Relaxed structures: Im-3m Nb(110) on R-3c NdAlO3(10-14)

11 cells of Nb(110) on 2 of NdAlO3(10-14), with [1-13] along [1-210]; the film is strained by −2.7% and −3.0% in the plane and +4.8% along its normal. The learned potential PET-MAD placed the film on the substrate, for up to three pairs of terminations. DFT then relaxed up to 6 Å on each side of the interface, with the rest of the substrate held and the rest of the film rigid, and the same atoms of each slab alone.

The interface (Al28Nb55Nd28O84), relaxed in r2SCAN+rVV10:
195
Lattice="5.3164 0 0 0 14.9803 0 0 0 43.2" pbc="T T F"
O 1.67 3.624 6.883
O 3.642 7.37 6.885
O 1.67 11.114 6.883
O 3.642 14.861 6.885
Nd 2.65 1.732 7.846
Nd 2.665 5.48 7.845
O 5.276 5.481 7.85
Nd 2.65 9.222 7.846
Nd 2.665 12.97 7.845
O 5.276 12.971 7.85
O 0.041 1.733 7.852
O 0.041 9.223 7.852
Al 0.21 3.614 7.982
Al 5.105 7.358 7.983
Al 0.21 11.104 7.982
Al 5.105 14.848 7.983
O 3.891 3.571 9.012
O 1.423 7.316 9.016
O 3.891 11.061 9.012
O 1.423 14.806 9.016
O 1.191 3.666 9.492
O 4.122 7.412 9.493
O 1.191 11.157 9.492
O 4.122 14.902 9.493
Nd 0.009 1.739 10.604
O 2.555 1.747 10.588
Al 2.665 3.62 10.591
O 2.762 5.492 10.589
Nd 5.306 5.484 10.604
Al 2.65 7.365 10.593
Nd 0.009 9.229 10.604
O 2.555 9.238 10.588
Al 2.665 11.11 10.591
O 2.762 12.982 10.589
Nd 5.306 12.974 10.604
Al 2.65 14.855 10.593
O 4.111 3.519 11.803
O 1.205 7.264 11.804
O 4.111 11.009 11.803
O 1.205 14.754 11.804
O 1.453 3.739 12.084
O 3.863 7.484 12.083
O 1.453 11.229 12.084
O 3.863 14.975 12.083
O 0.251 1.759 13.279
Nd 2.658 1.759 13.279
Al 0 3.631 13.279
Nd 2.658 5.504 13.279
O 5.066 5.504 13.279
Al 0 7.376 13.279
O 0.251 9.249 13.279
Nd 2.658 9.249 13.279
Al 0 11.122 13.279
Nd 2.658 12.994 13.279
O 5.066 12.994 13.279
Al 0 14.867 13.279
O 3.862 3.468 14.474
O 1.454 7.213 14.474
O 3.862 10.958 14.474
O 1.454 14.703 14.474
O 4.113 0.079 14.723
O 1.204 3.824 14.723
O 4.113 7.569 14.723
O 1.204 11.314 14.723
Nd 0 1.787 15.917
O 2.408 1.787 15.917
Al 2.658 3.66 15.917
Nd 0 5.532 15.917
O 2.909 5.532 15.917
Al 2.658 7.405 15.917
Nd 0 9.277 15.917
O 2.408 9.277 15.917
Al 2.658 11.15 15.917
Nd 0 13.023 15.917
O 2.909 13.023 15.917
Al 2.658 14.895 15.917
O 4.113 3.496 17.112
O 1.204 7.241 17.112
O 4.113 10.986 17.112
O 1.204 14.731 17.112
O 3.862 0.107 17.361
O 1.454 3.852 17.361
O 3.862 7.597 17.361
O 1.454 11.342 17.361
O 0.251 1.816 18.555
Nd 2.658 1.816 18.555
Al 0 3.688 18.555
Nd 2.658 5.561 18.555
O 5.066 5.561 18.555
Al 0 7.433 18.555
O 0.251 9.306 18.555
Nd 2.658 9.306 18.555
Al 0 11.178 18.555
Nd 2.658 13.051 18.555
O 5.066 13.051 18.555
Al 0 14.923 18.555
O 3.837 3.526 19.714
O 1.473 7.298 19.727
O 3.85 11.025 19.745
O 1.469 14.791 19.744
O 4.136 0.116 20.036
O 1.173 3.847 20.032
O 4.145 7.614 20.033
O 1.179 11.338 20.036
O 2.859 5.592 21.11
O 2.472 1.842 21.213
Nd 0.015 1.86 21.174
Al 2.675 3.726 21.175
Nd 0.008 5.632 21.178
Al 2.661 7.456 21.185
O 2.468 9.326 21.197
Nd 0.007 9.36 21.219
Al 2.658 11.204 21.205
O 2.862 13.069 21.152
Nd 5.29 13.059 21.222
Al 2.656 14.938 21.2
O 4.177 3.703 22.306
O 1.213 7.341 22.368
O 4.105 11.108 22.402
O 1.197 14.782 22.386
O 3.807 0.068 22.731
O 1.537 3.863 22.702
O 3.86 7.515 22.712
O 1.453 11.342 22.711
O 0.146 1.873 23.633
O 0.13 9.325 23.719
Al 0.025 0.001 23.794
Nd 2.66 1.906 23.815
Al 0.007 3.736 23.759
Nd 2.758 5.606 23.786
Al 0.072 7.475 23.85
Nd 2.626 9.339 23.814
Nd 2.626 13.108 23.828
O 5.107 13.098 23.838
O 5.295 5.604 23.893
Al 5.263 11.198 23.902
O 3.883 3.657 24.92
O 1.618 7.344 25.029
O 3.64 11.152 25.05
O 1.321 0.063 25.162
Nb 0.409 5.773 26.413
Nb 5.186 2.96 26.625
Nb 4.595 12.502 26.598
Nb 4.894 0.27 26.736
Nb 2.746 4.212 26.693
Nb 3.319 7.116 26.669
Nb 1.736 11.209 26.694
Nb 2.363 1.518 26.844
Nb 1.015 8.522 26.757
Nb 4.054 9.805 26.774
Nb 2.104 13.884 26.848
Nb 4.356 5.043 29.032
Nb 1.042 0.945 29.125
Nb 3.889 2.33 29.114
Nb 1.429 3.685 29.111
Nb 1.952 6.386 29.052
Nb 4.884 7.735 29.091
Nb 2.511 9.106 29.12
Nb 0.123 10.473 29.111
Nb 3.038 11.829 29.113
Nb 0.599 13.182 29.141
Nb 3.504 14.548 29.148
Nb 4.909 0.262 31.538
Nb 2.493 1.624 31.538
Nb 0.076 2.986 31.538
Nb 2.976 4.347 31.538
Nb 0.559 5.709 31.538
Nb 3.459 7.071 31.538
Nb 1.043 8.433 31.538
Nb 3.943 9.795 31.538
Nb 1.526 11.157 31.538
Nb 4.426 12.518 31.538
Nb 2.009 13.88 31.538
Nb 1.04 0.945 33.977
Nb 3.94 2.307 33.977
Nb 1.524 3.668 33.977
Nb 4.424 5.03 33.977
Nb 2.007 6.392 33.977
Nb 4.907 7.754 33.977
Nb 2.49 9.116 33.977
Nb 0.074 10.478 33.977
Nb 2.974 11.839 33.977
Nb 0.557 13.201 33.977
Nb 3.457 14.563 33.977
Nb 4.904 0.26 36.292
Nb 2.487 1.622 36.292
Nb 0.071 2.984 36.292
Nb 2.971 4.346 36.292
Nb 0.554 5.707 36.292
Nb 3.454 7.069 36.292
Nb 1.037 8.431 36.292
Nb 3.937 9.793 36.292
Nb 1.521 11.155 36.292
Nb 4.42 12.517 36.292
Nb 2.004 13.879 36.292

The strained slab of Im-3m Nb(110) alone (Nb55), relaxed in r2SCAN+rVV10:
55
Lattice="5.3164 0 0 0 14.9803 0 0 0 23.04" pbc="T T F"
Nb 4.937 0.244 6.739
Nb 2.522 1.606 6.739
Nb 0.105 2.967 6.739
Nb 3.004 4.33 6.74
Nb 0.588 5.691 6.741
Nb 3.487 7.052 6.74
Nb 1.07 8.416 6.74
Nb 3.972 9.776 6.74
Nb 1.554 11.14 6.739
Nb 4.454 12.501 6.74
Nb 2.038 13.862 6.741
Nb 1.074 0.925 9.088
Nb 3.974 2.288 9.088
Nb 1.557 3.649 9.088
Nb 4.456 5.011 9.088
Nb 2.04 6.373 9.088
Nb 4.939 7.735 9.088
Nb 2.523 9.097 9.087
Nb 0.107 10.459 9.088
Nb 3.006 11.821 9.088
Nb 0.59 13.183 9.088
Nb 3.49 14.545 9.088
Nb 4.943 0.246 11.52
Nb 2.526 1.608 11.52
Nb 0.11 2.97 11.52
Nb 3.009 4.332 11.52
Nb 0.593 5.694 11.52
Nb 3.493 7.055 11.52
Nb 1.076 8.417 11.52
Nb 3.976 9.779 11.52
Nb 1.56 11.141 11.52
Nb 4.459 12.503 11.52
Nb 2.043 13.865 11.52
Nb 1.074 0.929 13.959
Nb 3.974 2.291 13.959
Nb 1.557 3.653 13.959
Nb 4.457 5.015 13.959
Nb 2.041 6.377 13.959
Nb 4.941 7.738 13.959
Nb 2.524 9.1 13.959
Nb 0.107 10.462 13.959
Nb 3.007 11.824 13.959
Nb 0.591 13.186 13.959
Nb 3.491 14.548 13.959
Nb 4.937 0.244 16.274
Nb 2.521 1.606 16.274
Nb 0.104 2.968 16.274
Nb 3.004 4.33 16.274
Nb 0.588 5.692 16.274
Nb 3.487 7.054 16.274
Nb 1.071 8.416 16.274
Nb 3.971 9.777 16.274
Nb 1.554 11.139 16.274
Nb 4.454 12.501 16.274
Nb 2.038 13.863 16.274
